Relaxed structures from a DFT study of a free-standing 1.26 nm thick (100) film of NiSi2 (Fm-3m); 9 atomic layers, both faces Si-terminated

They can include metastable forms, forms that only their symmetry keeps from distorting, and reference structures, such as a clean host or a free molecule. Many lattices were held, and may come from another functional.

A film (4 Ni and 10 Si atoms), relaxed in PBEsol:
14
Lattice="3.8064 0 0 0 3.8064 0 0 0 25.8" pbc="T T F"
Si 1.903 0 7.503
Si 0 1.903 7.503
Ni 1.903 1.903 8.994
Si 1.903 0 10.244
Si 0 1.903 10.244
Ni 0 0 11.586
Si 1.903 0 12.9
Si 0 1.903 12.9
Ni 1.903 1.903 14.214
Si 1.903 0 15.556
Si 0 1.903 15.556
Ni 0 0 16.806
Si 1.903 0 18.297
Si 0 1.903 18.297

A film (4 Ni and 10 Si atoms), relaxed in r2SCAN:
14
Lattice="3.8064 0 0 0 3.8064 0 0 0 25.8" pbc="T T F"
Si 1.903 0 7.506
Si 0 1.903 7.506
Ni 1.903 1.903 8.994
Si 1.903 0 10.239
Si 0 1.903 10.239
Ni 0 0 11.581
Si 1.903 0 12.9
Si 0 1.903 12.9
Ni 1.903 1.903 14.219
Si 1.903 0 15.561
Si 0 1.903 15.561
Ni 0 0 16.806
Si 1.903 0 18.294
Si 0 1.903 18.294
